Relaxed surfaces of GaTi2F9 (P-3m1)

Miller indices refer to the conventional cell with roughly a = 5.5 Å, c = 6.6 Å. A slab's termination, or an adsorbate's site, needn't be the most stable one. Unless it was free, the lattice is the bulk crystal's, which may come from another functional.

A (0001) slab (36 F, 4 Ga and 8 Ti atoms, net moment 4 μB), relaxed in r2SCAN:
48
Lattice="5.4756 0 0 0 9.4913 0 0 0 28.1077" pbc="T T F"
Ga 2.738 4.81 7.344
F 0 2.071 8.356
F 2.738 6.642 8.417
F 1.348 4.254 8.933
F 4.127 4.254 8.933
F 1.414 8.925 8.901
F 4.061 8.925 8.901
Ti 2.738 8.053 9.638
Ti 0 3.23 9.67
F 1.326 2.228 10.708
F 4.15 2.228 10.708
F 1.39 6.976 10.709
F 4.086 6.976 10.709
F 0 4.546 11.155
F 2.738 9.284 11.171
Ti 2.738 1.629 11.94
Ti 0 6.372 11.912
F 2.738 3.493 12.68
F 0 8.224 12.698
F 1.319 1.062 13.149
F 4.156 1.062 13.149
F 1.366 5.759 13.198
F 4.11 5.759 13.198
Ga 0 0.021 14.053
Ga 2.738 4.776 14.055
F 1.372 8.529 14.91
F 4.103 8.529 14.91
F 1.419 3.736 14.959
F 4.057 3.736 14.959
F 0 1.304 15.428
F 2.738 6.065 15.41
Ti 0 3.168 16.168
Ti 2.738 7.916 16.196
F 0 5.005 16.937
F 2.738 0.251 16.952
F 1.412 2.57 17.4
F 4.064 2.57 17.4
F 1.348 7.313 17.398
F 4.128 7.313 17.398
Ti 2.738 1.568 18.438
Ti 0 6.235 18.47
F 1.39 0.543 19.175
F 4.086 0.543 19.175
F 1.323 5.363 19.207
F 4.152 5.363 19.207
F 0 7.647 19.691
F 2.738 2.726 19.752
Ga 0 9.478 20.764

A (10-10) slab (72 F, 8 Ga and 16 Ti atoms, net moment 12 μB), relaxed in r2SCAN with the first 52 atoms held:
96
Lattice="6.716 0 0 0 10.9513 0 0 0 33.6918" pbc="T T F"
F 3.339 0 12.103
Ga 6.71 2.738 12.112
F 3.339 5.476 12.103
Ga 6.71 8.213 12.112
F 1.081 1.419 12.925
F 1.081 4.056 12.925
F 1.081 6.895 12.925
F 1.081 9.532 12.925
F 5.595 2.738 13.61
F 5.595 8.213 13.61
Ti 2.187 0 13.684
Ti 2.187 5.476 13.684
F 3.331 1.369 14.477
F 3.331 4.107 14.477
F 3.331 6.845 14.477
F 3.331 9.582 14.477
F 1.066 0 15.344
Ti 4.474 2.738 15.269
F 1.066 5.476 15.344
Ti 4.474 8.213 15.269
F 5.58 1.319 16.029
F 5.58 4.157 16.029
F 5.58 6.794 16.029
F 5.58 9.633 16.029
Ga 6.668 0 16.841
Ga 6.668 5.476 16.841
F 3.322 2.738 16.851
F 3.322 8.213 16.851
F 1.004 1.363 17.628
F 1.004 4.113 17.628
F 1.004 6.839 17.628
F 1.004 9.588 17.628
F 5.57 0 18.352
Ti 2.159 2.738 18.423
F 5.57 5.476 18.352
Ti 2.159 8.213 18.423
F 3.313 1.369 19.222
F 3.313 4.107 19.222
F 3.313 6.845 19.222
F 3.313 9.582 19.222
Ti 4.466 0 20.022
Ti 4.466 5.476 20.022
F 1.055 2.738 20.093
F 1.055 8.213 20.093
F 5.621 1.375 20.817
F 5.621 4.101 20.817
F 5.621 6.851 20.817
F 5.621 9.576 20.817
F 3.303 0 21.594
Ga 6.674 2.738 21.604
F 3.303 5.476 21.594
Ga 6.674 8.213 21.604
Ga 6.673 10.938 7.131
F 2.544 3.394 7.446
F 3.332 8.283 7.573
F 1.198 6.843 8.32
F 1.098 9.536 8.307
F 0.987 1.421 8.365
Ti 2.193 8.167 8.904
Ti 2.207 2.705 9.018
F 5.449 5.376 9.007
F 5.467 10.862 8.957
F 3.39 1.386 9.645
F 3.3 4.077 9.899
F 3.34 6.884 9.857
F 3.26 9.532 9.893
F 1.046 2.905 10.548
Ti 4.524 5.474 10.493
Ti 4.501 10.902 10.523
F 1.115 8.201 10.621
F 5.671 1.395 11.305
F 5.603 4.098 11.402
F 5.63 6.84 11.356
F 5.642 9.553 11.367
F 1.082 9.56 22.327
F 1.042 1.369 22.37
F 1.041 4.058 22.363
F 1.007 6.876 22.415
F 5.547 2.726 23.09
Ti 2.165 5.428 23.193
F 5.623 8.378 23.167
Ti 2.138 10.95 23.229
F 3.327 1.412 23.847
F 3.416 4.066 23.82
F 3.378 9.565 23.816
F 3.277 6.869 24.058
Ti 4.461 8.182 24.697
F 1.221 10.852 24.718
Ti 4.474 2.693 24.807
F 1.208 5.386 24.764
F 5.675 6.891 25.349
F 5.462 1.364 25.392
F 5.575 4.055 25.408
F 3.33 2.81 26.134
F 4.123 8.867 26.27
Ga 6.708 5.466 26.586

A (11-20) slab (36 F, 4 Ga and 8 Ti atoms, net moment 4 μB), relaxed in r2SCAN with the first 18 atoms held:
48
Lattice="6.716 0 0 -0.0364 9.4913 0 0 0 25.7518" pbc="T T F"
F 3.359 0.001 11.507
Ti 2.196 1.573 11.507
F 1.091 3.243 11.507
Ga -0.006 4.754 11.507
F 5.595 6.251 11.507
Ti 4.474 7.911 11.507
F 1.081 5.566 12.826
F 1.041 0.778 12.882
F 3.349 2.373 12.876
F 5.657 3.968 12.87
F 3.331 7.118 12.876
F 5.58 8.671 12.926
F 5.606 1.502 14.245
Ti 4.502 3.173 14.245
F 3.339 4.745 14.245
Ti 2.187 6.326 14.245
F 1.066 7.985 14.245
Ga 6.668 9.483 14.245
F 0.982 5.943 7.484
F 5.358 4.391 7.728
F 3.397 7.016 7.682
F 4.193 2.016 7.814
Ga 6.607 0.08 8.485
F 2.917 4.586 8.726
Ti 2.102 6.465 8.73
Ti 4.368 3.438 8.822
F 1.251 8.061 9.027
F 1.121 0.97 10.136
F 0.982 5.544 10.127
F 5.486 8.658 10.136
F 3.413 2.48 10.242
F 5.605 3.802 10.22
F 3.268 6.901 10.265
F 3.286 2.178 15.489
F 3.405 7.229 15.504
F 1.015 0.809 15.585
F 5.499 3.911 15.632
F 1.097 5.704 15.594
F 5.601 8.559 15.581
F 1.25 3.317 16.735
Ti 2.109 1.72 17.007
Ti 4.34 8.166 16.955
F 2.911 9.342 17.006
Ga 6.59 4.851 17.257
F 4.095 6.738 17.942
F 3.385 2.267 18.079
F 5.322 9.072 18.095
F 0.977 1.164 18.226

A (10-10) slab (36 F, 4 Ga and 8 Ti atoms, net moment 6 μB), relaxed in r2SCAN with the first 24 atoms held:
48
Lattice="5.4756 0 0 0 6.716 0 0 0 32.8703" pbc="T T F"
F 1.363 1.041 12.053
F 4.113 1.041 12.053
Ti 2.738 2.196 12.848
F 0 5.606 12.777
F 1.369 3.349 13.648
F 4.107 3.349 13.648
Ti 0 4.502 14.448
F 2.738 1.091 14.518
F 1.375 5.657 15.243
F 4.101 5.657 15.243
F 0 3.339 16.02
Ga 2.738 6.71 16.029
F 1.419 1.081 16.841
F 4.056 1.081 16.841
F 2.738 5.595 17.526
Ti 0 2.187 17.601
F 1.369 3.331 18.394
F 4.107 3.331 18.394
Ti 2.738 4.474 19.186
F 0 1.066 19.261
F 1.319 5.58 19.946
F 4.157 5.58 19.946
F 2.738 3.322 20.767
Ga 0 6.668 20.758
F 1.285 1.589 7.116
F 4.191 1.589 7.116
Ti 0 2.126 8.175
F 2.738 5.567 8.169
F 1.279 3.39 8.901
F 4.197 3.39 8.901
Ti 2.738 4.555 9.612
F 0 1.028 9.683
F 1.337 5.634 10.518
F 4.139 5.634 10.518
F 2.738 3.338 11.215
Ga 0 6.67 11.292
F 1.347 1.019 21.53
F 4.129 1.019 21.53
F 0 5.531 22.247
Ti 2.738 2.179 22.344
F 1.339 3.391 23.05
F 4.137 3.391 23.05
F 2.738 1.224 23.927
Ti 0 4.464 23.943
F 1.332 5.604 24.572
F 4.144 5.604 24.572
F 0 3.398 25.345
Ga 2.738 0.037 25.736

A (0001) slab (36 F, 4 Ga and 8 Ti atoms, net moment 4 μB), relaxed in r2SCAN with the first 16 atoms held:
48
Lattice="5.4756 0 0 0 9.4913 0 0 0 27.1004" pbc="T T F"
Ti 2.738 1.597 11.866
Ti 0 6.336 11.876
F 1.319 0.842 12.975
F 4.157 0.842 12.975
F 2.738 3.261 12.981
F 1.375 5.545 13.034
F 4.101 5.545 13.034
F 0 8.011 12.974
Ga 0 0.034 14.066
Ga 2.738 4.763 14.09
F 1.363 8.743 15.122
F 4.113 8.743 15.122
F 0 1.536 15.175
F 1.419 3.955 15.181
F 4.056 3.955 15.181
F 2.738 6.278 15.182
Ga 0 0.047 7.118
Ga 2.738 4.783 7.147
F 0 1.603 8.494
F 1.376 3.919 8.545
F 4.1 3.919 8.545
F 2.738 6.331 8.545
F 1.399 8.688 8.513
F 4.077 8.688 8.513
Ti 0 3.178 9.56
Ti 2.738 7.928 9.564
F 0 4.736 10.74
F 1.374 7.131 10.742
F 4.101 7.131 10.742
F 1.344 2.367 10.75
F 4.132 2.367 10.75
F 2.738 9.469 10.754
Ti 0 3.175 16.318
Ti 2.738 7.936 16.296
F 2.738 0.055 17.277
F 1.382 2.385 17.298
F 4.094 2.385 17.298
F 0 4.802 17.265
F 1.34 7.16 17.263
F 4.136 7.16 17.263
Ti 2.738 1.585 18.714
Ti 0 6.348 18.689
F 1.391 0.808 19.488
F 4.085 0.808 19.488
F 2.738 3.138 19.495
F 1.351 5.571 19.454
F 4.125 5.571 19.454
F 0 7.894 19.481

A (01-12) slab (36 F, 4 Ga and 8 Ti atoms, net moment 4 μB), relaxed in r2SCAN with the first 18 atoms held:
48
Lattice="5.4756 0 0 0 11.6061 0 0 0 25.6845" pbc="T T F"
F 1.375 1.24 11.066
F 4.101 1.24 11.066
F 2.738 5.807 11.469
Ga 2.738 11.598 11.474
F 1.419 10.307 11.896
F 4.056 10.307 11.896
F 0 3.286 12.443
Ti 0 9.05 12.363
F 1.369 7.743 12.842
F 4.107 7.743 12.842
F 2.738 0.595 13.241
Ti 2.738 6.437 13.321
F 1.319 5.18 13.788
F 4.157 5.18 13.788
Ga 0 3.889 14.21
F 0 9.68 14.215
F 1.363 2.64 14.619
F 4.113 2.64 14.619
F 3.825 0.807 6.658
F 3.572 9.949 7.524
F 2.67 4.509 7.912
Ti 4.227 11.497 8.082
F 0.408 10.907 8.171
Ga 0.069 7.806 8.419
F 4.981 1.591 8.864
F 3.898 6.521 9.179
F 1.219 6.273 9.368
Ti 2.701 5.166 9.538
F 3.012 11.277 9.581
F 1.376 3.756 10.112
F 4.083 3.938 10.118
Ti 5.428 2.551 10.562
F 5.46 8.495 10.602
Ti 2.69 1.33 15.122
F 2.722 6.992 15.083
F 4.114 0.125 15.573
F 1.346 11.549 15.567
F 0.274 4.21 16.103
Ti 5.439 10.321 16.146
F 3.957 9.214 16.317
F 1.16 8.966 16.506
F 2.243 2.29 16.82
Ga 2.807 7.681 17.265
F 3.146 4.58 17.514
Ti 1.489 3.989 17.603
F 5.407 10.978 17.772
F 0.834 5.538 18.16
F 1.087 3.074 19.026

A (10-12) slab (36 F, 4 Ga and 8 Ti atoms, net moment 4 μB), relaxed in r2SCAN with the first 18 atoms held:
48
Lattice="5.4756 0 0 0 11.6481 0 0 0 25.6448" pbc="T T F"
Ti 2.738 3.884 11.419
F 2.738 9.798 11.429
Ga 2.738 0.016 11.469
F 2.738 1.883 11.488
F 2.738 5.839 11.455
Ti 2.738 7.795 11.477
F 1.369 3.901 12.822
F 4.107 3.901 12.822
F 1.319 7.818 12.819
F 4.157 7.818 12.819
F 1.419 11.633 12.826
F 4.056 11.633 12.826
Ti 0 0.007 14.167
F 0 1.963 14.19
Ti 0 3.918 14.226
F 0 5.919 14.157
Ga 0 7.786 14.176
F 0 9.653 14.216
F 4.255 7.955 7.466
F 1.346 7.24 7.584
F 0.636 0.892 7.743
F 3.935 10.983 7.843
Ga 0.054 3.805 8.471
Ti 0.007 7.611 8.655
F 0.511 9.58 8.696
Ti 5.385 11.35 8.795
F 5.116 5.863 9.022
F 4.04 3.713 10.129
F 1.335 3.869 10.126
F 4.198 7.996 10.134
F 1.421 11.644 10.126
F 1.353 7.7 10.173
F 4.241 0.139 10.255
F 1.503 7.663 15.389
F 4.091 0.103 15.472
F 4.073 3.934 15.518
F 1.302 4.089 15.516
F 4.159 7.806 15.519
F 1.46 11.454 15.511
F 2.378 1.94 16.622
Ti 2.647 8.101 16.85
F 3.249 9.87 16.949
Ti 2.744 0.191 16.99
Ga 2.792 3.998 17.174
F 1.197 8.467 17.801
F 3.374 6.91 17.902
F 4.084 0.563 18.061
F 1.517 11.496 18.179
